Relaxed surfaces of BaMgF4 (Cmc21)

Miller indices refer to the conventional cell with roughly a = 4.1 Å, b = 14.3 Å, c = 5.7 Å. A slab's termination, or an adsorbate's site, needn't be the most stable one. Unless it was free, the lattice is the bulk crystal's, which may come from another functional.

A (010) slab (4 Ba, 16 F and 4 Mg atoms), relaxed in r2SCAN+rVV10:
24
Lattice="4.1186 0 0 0 5.7766 0 0 0 28.5811" pbc="T T F"
F 0 1.348 8.01
F 0 4.272 8.31
Ba 2.059 5.721 8.877
Mg 0 2.692 9.389
F 2.059 2.666 9.584
F 0 1.04 10.554
F 0 3.875 10.981
F 2.059 5.536 11.862
Mg 0 5.555 12.028
Ba 2.059 2.796 12.768
F 0 1.257 13.257
F 0 4.317 13.516
F 2.059 1.429 15.065
F 2.059 4.145 15.324
Ba 0 5.684 15.813
Mg 2.059 2.666 16.553
F 0 2.648 16.719
F 2.059 0.986 17.6
F 2.059 3.928 18.027
F 0 5.554 18.997
Mg 2.059 5.58 19.192
Ba 0 2.833 19.704
F 2.059 1.383 20.271
F 2.059 4.236 20.571
